Relaxed structures from a DFT study of interstitial H at the (211) twin boundary in C11b WSi2

They can include metastable forms and reference structures, such as a clean host or a free molecule. Learned potentials proposed many of the starting structures, and made any amorphous part.

A slab (HSi108W54), relaxed in r2SCAN with the first 27 atoms held:
163
Lattice="9.3358 3.9674 0 -2.8725 7.9348 0 0 0 38.05" pbc="T T F"
Si 0.029 4.459 16.328
Si 7.211 4.459 16.328
Si 2.183 8.426 16.328
W 5.057 3.091 16.752
W 0.03 7.058 16.752
W 7.212 7.058 16.752
Si 2.868 1.698 17.099
Si 5.023 5.665 17.099
Si 7.177 9.633 17.099
W 0.805 2.892 18.322
Si 3.208 4.113 18.301
Si 0.98 5.388 18.327
Si 8.161 5.387 18.327
W 2.959 6.859 18.322
Si -1.819 8.081 18.301
Si 5.363 8.081 18.301
Si 3.134 9.355 18.327
W 5.113 10.826 18.322
Si 2.838 1.694 19.545
Si 4.993 5.662 19.545
Si 7.147 9.629 19.545
W 5.024 3.082 19.888
W -0.003 7.05 19.888
W 7.179 7.05 19.888
Si 0.002 4.45 20.311
Si 7.183 4.449 20.311
Si 2.156 8.417 20.311
Si 1.235 6.332 6.494
Si 8.417 6.332 6.494
Si 3.39 10.3 6.494
W -0.725 4.819 7.056
W 6.457 4.819 7.056
W 1.43 8.787 7.057
Si 4.274 3.494 7.413
Si -0.753 7.462 7.413
Si 6.428 7.462 7.413
Si 2.178 2.005 7.845
Si 4.332 5.973 7.845
Si 6.487 9.94 7.845
W 0.004 0.66 8.36
W 2.159 4.627 8.36
W 4.313 8.595 8.36
Si 0.028 3.202 8.729
Si 7.21 3.202 8.729
Si 2.183 7.17 8.729
Si 0.005 5.776 9.273
Si 7.186 5.776 9.273
Si 2.159 9.743 9.273
W 5.041 4.364 9.783
W 0.014 8.332 9.783
W 7.196 8.332 9.783
Si 2.884 2.96 10.197
Si -2.143 6.927 10.197
Si 5.039 6.927 10.197
Si 0.731 1.537 10.644
Si 2.886 5.504 10.644
Si 5.04 9.472 10.644
W 0.737 4.106 11.154
W 7.919 4.106 11.154
W 2.892 8.074 11.154
Si 5.769 2.704 11.621
Si 0.742 6.672 11.621
Si 7.923 6.672 11.621
Si -1.42 5.253 12.089
Si 5.761 5.253 12.089
Si 0.734 9.22 12.089
W 3.609 3.849 12.566
W -1.418 7.816 12.566
W 5.763 7.816 12.566
Si 1.462 2.45 13.046
Si 3.616 6.418 13.046
Si 5.771 10.385 13.046
Si 1.448 4.995 13.47
Si 8.629 4.995 13.47
Si 3.602 8.962 13.471
W -0.699 3.582 13.981
W 6.483 3.582 13.981
W 1.456 7.549 13.981
Si 4.333 2.186 14.457
Si -0.694 6.153 14.457
Si 6.487 6.153 14.457
Si 4.301 4.723 14.888
Si -0.726 8.69 14.888
Si 6.455 8.69 14.888
W 2.158 3.326 15.371
W 4.313 7.293 15.371
W 6.467 11.26 15.371
Si 0.05 1.916 15.87
Si 2.204 5.884 15.87
Si 4.358 9.851 15.87
Si 0.023 1.909 20.77
Si 2.178 5.877 20.77
Si 4.332 9.844 20.77
W 2.13 3.317 21.28
W 4.285 7.284 21.28
W 6.439 11.252 21.28
Si 4.272 4.713 21.75
Si -0.755 8.68 21.751
Si 6.426 8.68 21.751
Si 4.304 2.175 22.185
Si -0.723 6.143 22.185
Si 6.458 6.144 22.185
W -0.73 3.571 22.658
W 6.45 3.572 22.658
W 1.424 7.538 22.657
Si 1.417 4.989 23.169
Si 8.598 4.989 23.168
Si 3.571 8.956 23.169
Si 1.433 2.443 23.589
Si 3.588 6.411 23.589
Si 5.742 10.378 23.59
W 3.582 3.841 24.088
W -1.444 7.808 24.087
W 5.735 7.809 24.087
Si -1.45 5.239 24.562
Si 5.732 5.24 24.561
Si 0.706 9.207 24.561
Si 5.734 2.699 25.028
Si 0.707 6.666 25.029
Si 7.887 6.667 25.029
W 0.705 4.099 25.48
W 7.884 4.099 25.481
W 2.857 8.068 25.48
Si 0.709 1.535 25.964
Si 2.864 5.504 25.962
Si 5.02 9.469 25.967
Si 2.864 2.952 26.434
Si -2.163 6.92 26.435
Si 5.02 6.923 26.44
W 5.016 4.357 26.897
W -0.009 8.323 26.9
W 7.177 8.324 26.894
Si -0.017 5.753 27.408
Si 7.163 5.755 27.409
Si 2.139 9.723 27.404
Si -0.024 3.214 27.864
Si 7.16 3.207 27.863
Si 2.138 7.175 27.86
W -0.016 0.648 28.269
W 2.138 4.615 28.268
W 4.29 8.581 28.272
Si 2.126 2.061 28.783
Si 4.285 6.031 28.788
Si 6.43 9.997 28.782
Si 4.31 3.45 29.315
Si -0.713 7.423 29.316
Si 6.477 7.401 29.341
W -0.75 4.878 29.697
W 6.439 4.867 29.687
W 1.411 8.843 29.685
Si -0.732 2.249 30.223
Si 1.434 6.223 30.214
Si 3.578 10.187 30.244
Si 1.375 3.743 30.639
Si 8.545 3.745 30.647
Si 3.516 7.73 30.66
W 1.402 1.105 30.995
W 3.557 5.063 30.995
W 5.699 9.054 31.033
Si 3.388 2.601 31.543
Si -1.649 6.591 31.536
Si 5.518 6.582 31.536
H 5.293 9.503 32.672

A slab (HSi108W54), relaxed in r2SCAN with the first 27 atoms held:
163
Lattice="9.3358 3.9674 0 -2.8725 7.9348 0 0 0 38.05" pbc="T T F"
Si 0.029 4.459 16.328
Si 7.211 4.459 16.328
Si 2.183 8.426 16.328
W 5.057 3.091 16.752
W 0.03 7.058 16.752
W 7.212 7.058 16.752
Si 2.868 1.698 17.099
Si 5.023 5.665 17.099
Si 7.177 9.633 17.099
W 0.805 2.892 18.322
Si 3.208 4.113 18.301
Si 0.98 5.388 18.327
Si 8.161 5.387 18.327
W 2.959 6.859 18.322
Si -1.819 8.081 18.301
Si 5.363 8.081 18.301
Si 3.134 9.355 18.327
W 5.113 10.826 18.322
Si 2.838 1.694 19.545
Si 4.993 5.662 19.545
Si 7.147 9.629 19.545
W 5.024 3.082 19.888
W -0.003 7.05 19.888
W 7.179 7.05 19.888
Si 0.002 4.45 20.311
Si 7.183 4.449 20.311
Si 2.156 8.417 20.311
H 7.27 5.51 5.51
Si 1.237 6.325 6.5
Si 8.483 6.3 6.521
Si 3.398 10.294 6.517
W -0.727 4.807 7.047
W 6.468 4.821 7.024
W 1.419 8.789 7.059
Si 4.28 3.492 7.429
Si -0.76 7.457 7.413
Si 6.428 7.474 7.425
Si 4.346 5.975 7.822
Si 6.49 9.949 7.826
Si 2.177 2.012 7.851
W 0.01 0.671 8.362
W 2.168 4.631 8.36
W 4.317 8.601 8.362
Si 7.217 3.208 8.729
Si 2.188 7.172 8.727
Si 0.032 3.217 8.765
Si 0.004 5.779 9.263
Si 7.175 5.771 9.27
Si 2.162 9.744 9.275
W 5.033 4.365 9.79
W 0.014 8.331 9.78
W 7.192 8.334 9.779
Si 2.885 2.959 10.2
Si -2.145 6.925 10.195
Si 5.037 6.928 10.196
Si 0.734 1.537 10.647
Si 2.886 5.507 10.645
Si 5.041 9.476 10.645
W 0.736 4.108 11.15
W 7.919 4.111 11.152
W 2.891 8.075 11.156
Si 5.769 2.707 11.622
Si 0.741 6.673 11.621
Si 7.921 6.674 11.619
Si -1.42 5.253 12.091
Si 5.76 5.255 12.089
Si 0.734 9.221 12.089
W 3.606 3.85 12.567
W -1.42 7.816 12.566
W 5.763 7.818 12.567
Si 1.462 2.451 13.046
Si 3.616 6.419 13.046
Si 5.77 10.386 13.047
Si 1.448 4.996 13.472
Si 8.629 4.996 13.47
Si 3.603 8.963 13.471
W -0.698 3.582 13.98
W 6.483 3.583 13.981
W 1.456 7.55 13.98
Si 4.333 2.186 14.457
Si -0.695 6.154 14.457
Si 6.487 6.154 14.457
Si 4.301 4.723 14.889
Si -0.726 8.69 14.888
Si 6.455 8.691 14.888
W 2.158 3.325 15.371
W 4.313 7.293 15.372
W 6.466 11.261 15.371
Si 0.05 1.917 15.87
Si 2.204 5.884 15.871
Si 4.358 9.851 15.871
Si 0.022 1.91 20.77
Si 2.176 5.877 20.77
Si 4.331 9.844 20.77
W 2.129 3.317 21.281
W 4.283 7.284 21.281
W 6.437 11.252 21.281
Si 4.269 4.713 21.75
Si -0.758 8.68 21.75
Si 6.424 8.68 21.75
Si 4.301 2.176 22.184
Si -0.726 6.143 22.184
Si 6.455 6.143 22.184
W -0.735 3.572 22.658
W 6.447 3.572 22.658
W 1.42 7.539 22.658
Si 1.413 4.989 23.167
Si 8.594 4.989 23.167
Si 3.567 8.957 23.167
Si 1.428 2.444 23.589
Si 3.583 6.411 23.589
Si 5.737 10.379 23.589
W 3.577 3.842 24.088
W -1.45 7.809 24.088
W 5.732 7.809 24.088
Si -1.455 5.24 24.561
Si 5.727 5.24 24.561
Si 0.7 9.207 24.561
Si 5.727 2.7 25.028
Si 0.701 6.667 25.028
Si 7.882 6.667 25.028
W 0.697 4.101 25.479
W 7.879 4.101 25.479
W 2.852 8.068 25.479
Si 0.702 1.537 25.962
Si 2.856 5.504 25.962
Si 5.01 9.471 25.962
Si 2.858 2.953 26.434
Si -2.169 6.921 26.434
Si 5.012 6.921 26.434
W 5.01 4.356 26.901
W -0.017 8.324 26.901
W 7.165 8.324 26.901
Si -0.026 5.755 27.41
Si 7.156 5.755 27.41
Si 2.129 9.722 27.41
Si -0.026 3.212 27.859
Si 7.155 3.212 27.859
Si 2.128 7.179 27.859
W -0.025 0.648 28.268
W 2.13 4.615 28.268
W 4.284 8.583 28.268
Si 2.12 2.059 28.782
Si 4.274 6.027 28.782
Si 6.429 9.994 28.782
Si 4.299 3.454 29.322
Si -0.728 7.421 29.322
Si 6.453 7.421 29.322
W -0.753 4.879 29.694
W 6.429 4.879 29.694
W 1.402 8.847 29.694
Si -0.734 2.256 30.21
Si 1.42 6.224 30.21
Si 3.575 10.191 30.21
Si 1.362 3.745 30.64
Si 8.543 3.745 30.64
Si 3.517 7.712 30.64
W 1.39 1.102 30.996
W 3.544 5.07 30.996
W 5.698 9.037 30.996
Si 3.351 2.615 31.56
Si -1.676 6.583 31.56
Si 5.505 6.583 31.56

A slab (HSi108W54), relaxed in r2SCAN with the first 27 atoms held:
163
Lattice="9.3358 3.9674 0 -2.8725 7.9348 0 0 0 38.05" pbc="T T F"
Si 0.029 4.459 16.328
Si 7.211 4.459 16.328
Si 2.183 8.426 16.328
W 5.057 3.091 16.752
W 0.03 7.058 16.752
W 7.212 7.058 16.752
Si 2.868 1.698 17.099
Si 5.023 5.665 17.099
Si 7.177 9.633 17.099
W 0.805 2.892 18.322
Si 3.208 4.113 18.301
Si 0.98 5.388 18.327
Si 8.161 5.387 18.327
W 2.959 6.859 18.322
Si -1.819 8.081 18.301
Si 5.363 8.081 18.301
Si 3.134 9.355 18.327
W 5.113 10.826 18.322
Si 2.838 1.694 19.545
Si 4.993 5.662 19.545
Si 7.147 9.629 19.545
W 5.024 3.082 19.888
W -0.003 7.05 19.888
W 7.179 7.05 19.888
Si 0.002 4.45 20.311
Si 7.183 4.449 20.311
Si 2.156 8.417 20.311
H 6.886 3.51 5.706
Si 1.215 6.322 6.479
Si 8.417 6.319 6.481
Si 3.34 10.235 6.63
W 1.392 8.769 7.04
W -0.73 4.801 7.055
W 6.444 4.815 7.058
Si 4.239 3.515 7.386
Si -0.771 7.443 7.419
Si 6.428 7.435 7.434
Si 2.166 2.005 7.848
Si 4.323 5.982 7.848
Si 6.492 9.938 7.847
W 0.008 0.657 8.369
W 2.154 4.634 8.361
W 4.327 8.593 8.364
Si 0.023 3.198 8.735
Si 2.173 7.173 8.724
Si 7.216 3.211 8.76
Si 0.001 5.772 9.274
Si 7.193 5.775 9.276
Si 2.15 9.737 9.269
W 5.041 4.361 9.769
W 0.012 8.332 9.779
W 7.191 8.331 9.785
Si 2.881 2.961 10.196
Si -2.142 6.924 10.204
Si 5.038 6.923 10.21
Si 0.729 1.535 10.645
Si 2.882 5.503 10.64
Si 5.04 9.469 10.65
W 2.89 8.074 11.15
W 0.735 4.105 11.152
W 7.916 4.105 11.157
Si 5.767 2.704 11.621
Si 0.741 6.673 11.621
Si 7.924 6.671 11.626
Si 5.759 5.25 12.088
Si -1.42 5.251 12.093
Si 0.732 9.219 12.087
W 3.609 3.848 12.563
W -1.419 7.815 12.567
W 5.762 7.814 12.568
Si 1.461 2.45 13.046
Si 3.615 6.417 13.046
Si 5.771 10.384 13.049
Si 1.447 4.994 13.47
Si 8.629 4.994 13.474
Si 3.601 8.961 13.47
W -0.699 3.581 13.982
W 6.482 3.58 13.98
W 1.455 7.549 13.979
Si 4.332 2.186 14.457
Si -0.695 6.153 14.458
Si 6.486 6.153 14.458
Si 4.3 4.722 14.888
Si -0.726 8.69 14.889
Si 6.455 8.689 14.89
W 2.158 3.325 15.37
W 4.312 7.292 15.371
W 6.466 11.26 15.372
Si 0.05 1.916 15.872
Si 2.204 5.883 15.87
Si 4.358 9.851 15.871
Si 0.023 1.909 20.77
Si 2.178 5.877 20.77
Si 4.332 9.844 20.77
W 2.13 3.316 21.281
W 4.285 7.284 21.281
W 6.439 11.251 21.281
Si 4.271 4.712 21.751
Si -0.756 8.68 21.751
Si 6.426 8.68 21.751
Si 4.303 2.175 22.185
Si -0.724 6.143 22.185
Si 6.457 6.143 22.185
W -0.732 3.571 22.658
W 6.45 3.571 22.658
W 1.423 7.538 22.658
Si 1.416 4.988 23.168
Si 8.597 4.988 23.168
Si 3.57 8.956 23.168
Si 1.432 2.443 23.59
Si 3.586 6.41 23.59
Si 5.741 10.377 23.59
W 3.581 3.84 24.089
W -1.446 7.808 24.089
W 5.736 7.808 24.089
Si -1.45 5.238 24.562
Si 5.731 5.238 24.562
Si 0.704 9.206 24.562
Si 5.732 2.698 25.029
Si 0.705 6.665 25.029
Si 7.887 6.665 25.029
W 0.703 4.099 25.48
W 7.884 4.099 25.48
W 2.857 8.066 25.48
Si 0.707 1.535 25.963
Si 2.862 5.502 25.963
Si 5.016 9.47 25.963
Si 2.864 2.951 26.435
Si -2.163 6.919 26.435
Si 5.018 6.919 26.435
W 5.017 4.354 26.901
W -0.01 8.322 26.901
W 7.171 8.322 26.901
Si -0.019 5.752 27.411
Si 7.162 5.752 27.411
Si 2.135 9.72 27.411
Si -0.02 3.21 27.86
Si 7.162 3.21 27.86
Si 2.135 7.177 27.86
W -0.018 0.646 28.269
W 2.136 4.613 28.269
W 4.291 8.58 28.269
Si 2.127 2.057 28.783
Si 4.281 6.025 28.783
Si 6.436 9.992 28.783
Si 4.306 3.451 29.323
Si -0.721 7.419 29.323
Si 6.46 7.419 29.323
W -0.746 4.877 29.695
W 6.436 4.877 29.695
W 1.409 8.844 29.695
Si -0.727 2.254 30.211
Si 1.428 6.221 30.211
Si 3.582 10.188 30.211
Si 1.37 3.742 30.641
Si 8.551 3.742 30.641
Si 3.524 7.71 30.641
W 1.397 1.1 30.997
W 3.551 5.067 30.997
W 5.706 9.034 30.997
Si 3.358 2.613 31.561
Si -1.669 6.58 31.56
Si 5.513 6.58 31.56

A slab (HSi108W54), relaxed in r2SCAN with the first 27 atoms held:
163
Lattice="9.3358 3.9674 0 -2.8725 7.9348 0 0 0 38.05" pbc="T T F"
Si 0.029 4.459 16.328
Si 7.211 4.459 16.328
Si 2.183 8.426 16.328
W 5.057 3.091 16.752
W 0.03 7.058 16.752
W 7.212 7.058 16.752
Si 2.868 1.698 17.099
Si 5.023 5.665 17.099
Si 7.177 9.633 17.099
W 0.805 2.892 18.322
Si 3.208 4.113 18.301
Si 0.98 5.388 18.327
Si 8.161 5.387 18.327
W 2.959 6.859 18.322
Si -1.819 8.081 18.301
Si 5.363 8.081 18.301
Si 3.134 9.355 18.327
W 5.113 10.826 18.322
Si 2.838 1.694 19.545
Si 4.993 5.662 19.545
Si 7.147 9.629 19.545
W 5.024 3.082 19.888
W -0.003 7.05 19.888
W 7.179 7.05 19.888
Si 0.002 4.45 20.311
Si 7.183 4.449 20.311
Si 2.156 8.417 20.311
Si 3.261 10.429 6.314
Si 1.238 6.32 6.506
Si 8.433 6.345 6.493
H 3.338 8.079 6.815
W -0.726 4.831 7.052
W 6.453 4.851 7.051
W 1.489 8.77 7.061
Si 4.257 3.499 7.436
Si -0.739 7.482 7.399
Si 6.431 7.465 7.405
Si 2.183 2.012 7.822
Si 6.484 9.942 7.831
Si 4.336 5.966 7.865
W 4.295 8.569 8.325
W 0.005 0.664 8.354
W 2.167 4.63 8.375
Si 0.034 3.207 8.721
Si 7.202 3.196 8.684
Si 2.141 7.152 8.799
Si -0.005 5.773 9.274
Si 7.186 5.779 9.273
Si 2.167 9.743 9.273
W 5.046 4.362 9.788
W 0.012 8.337 9.783
W 7.183 8.338 9.777
Si 2.884 2.959 10.199
Si -2.146 6.934 10.188
Si 5.038 6.934 10.191
Si 0.725 1.542 10.642
Si 2.893 5.499 10.657
Si 5.042 9.481 10.663
W 7.916 4.108 11.145
W 0.733 4.11 11.155
W 2.897 8.078 11.155
Si 5.769 2.708 11.62
Si 0.74 6.674 11.625
Si 7.921 6.677 11.618
Si -1.422 5.257 12.089
Si 5.762 5.255 12.091
Si 0.734 9.223 12.09
W 3.61 3.85 12.568
W -1.419 7.819 12.563
W 5.762 7.819 12.564
Si 1.46 2.452 13.046
Si 5.771 10.389 13.046
Si 3.617 6.419 13.051
Si 1.447 4.995 13.472
Si 8.628 4.997 13.467
Si 3.602 8.965 13.475
W -0.7 3.583 13.979
W 6.483 3.584 13.98
W 1.456 7.551 13.98
Si 4.332 2.187 14.458
Si -0.694 6.155 14.457
Si 6.487 6.154 14.459
Si 4.301 4.723 14.89
Si -0.727 8.691 14.888
Si 6.455 8.691 14.888
W 2.158 3.326 15.371
W 4.313 7.293 15.372
W 6.467 11.261 15.37
Si 0.049 1.917 15.87
Si 2.204 5.884 15.872
Si 4.359 9.852 15.872
Si 0.022 1.909 20.77
Si 2.177 5.877 20.77
Si 4.331 9.844 20.77
W 2.129 3.317 21.281
W 4.284 7.284 21.281
W 6.438 11.251 21.281
Si 4.27 4.713 21.75
Si -0.757 8.68 21.75
Si 6.425 8.68 21.75
Si 4.301 2.176 22.184
Si -0.725 6.143 22.184
Si 6.456 6.143 22.184
W -0.733 3.572 22.658
W 6.448 3.572 22.658
W 1.421 7.539 22.658
Si 1.414 4.989 23.167
Si 8.595 4.989 23.167
Si 3.568 8.957 23.167
Si 1.43 2.444 23.589
Si 3.584 6.411 23.589
Si 5.739 10.379 23.589
W 3.579 3.842 24.088
W -1.448 7.809 24.088
W 5.733 7.809 24.088
Si -1.453 5.24 24.561
Si 5.728 5.24 24.561
Si 0.701 9.207 24.561
Si 5.729 2.7 25.028
Si 0.702 6.667 25.028
Si 7.884 6.667 25.028
W 0.699 4.101 25.479
W 7.881 4.101 25.479
W 2.854 8.068 25.479
Si 0.704 1.536 25.962
Si 2.858 5.504 25.962
Si 5.012 9.471 25.962
Si 2.86 2.953 26.434
Si -2.167 6.921 26.434
Si 5.014 6.921 26.434
W 5.013 4.356 26.901
W -0.014 8.324 26.901
W 7.167 8.324 26.901
Si -0.023 5.754 27.41
Si 7.158 5.754 27.41
Si 2.131 9.722 27.41
Si -0.024 3.212 27.859
Si 7.158 3.212 27.859
Si 2.131 7.179 27.859
W -0.022 0.648 28.268
W 2.132 4.615 28.268
W 4.286 8.583 28.268
Si 2.123 2.059 28.782
Si 4.277 6.027 28.782
Si 6.431 9.994 28.782
Si 4.301 3.454 29.322
Si -0.725 7.421 29.322
Si 6.456 7.421 29.322
W -0.75 4.879 29.694
W 6.431 4.879 29.694
W 1.404 8.847 29.694
Si -0.731 2.256 30.21
Si 1.423 6.223 30.21
Si 3.577 10.191 30.21
Si 1.365 3.745 30.64
Si 8.546 3.745 30.64
Si 3.519 7.712 30.64
W 1.392 1.102 30.996
W 3.547 5.07 30.996
W 5.701 9.037 30.996
Si 3.353 2.615 31.56
Si -1.673 6.582 31.56
Si 5.508 6.583 31.56
